Relaxed structures from a DFT study of gaseous MoCl3I; name: trichloroiodomolybdenum

They can include metastable forms and fragments. An ion may have rearranged or come apart. Learned potentials proposed many of the starting structures.

The cation of MoCl3I (3 Cl, 1 I and 1 Mo atoms, charge +1, doublet), relaxed in ωB97X-D3(BJ):
5
pbc="F F F"
Mo 0.087 -0.042 0.04
Cl 0.956 -1.738 -0.973
Cl 1.25 1.74 -0.321
Cl -0.132 -0.252 2.176
I -2.16 0.292 -0.921

The anion of MoCl3I (3 Cl, 1 I and 1 Mo atoms, charge -1, quartet), relaxed in ωB97X-D3(BJ):
5
pbc="F F F"
Mo -0.107 -0.018 0.135
Cl 0.851 -1.888 -0.787
Cl 1.079 1.929 -0.134
Cl 0.261 -0.414 2.432
I -2.083 0.39 -1.645
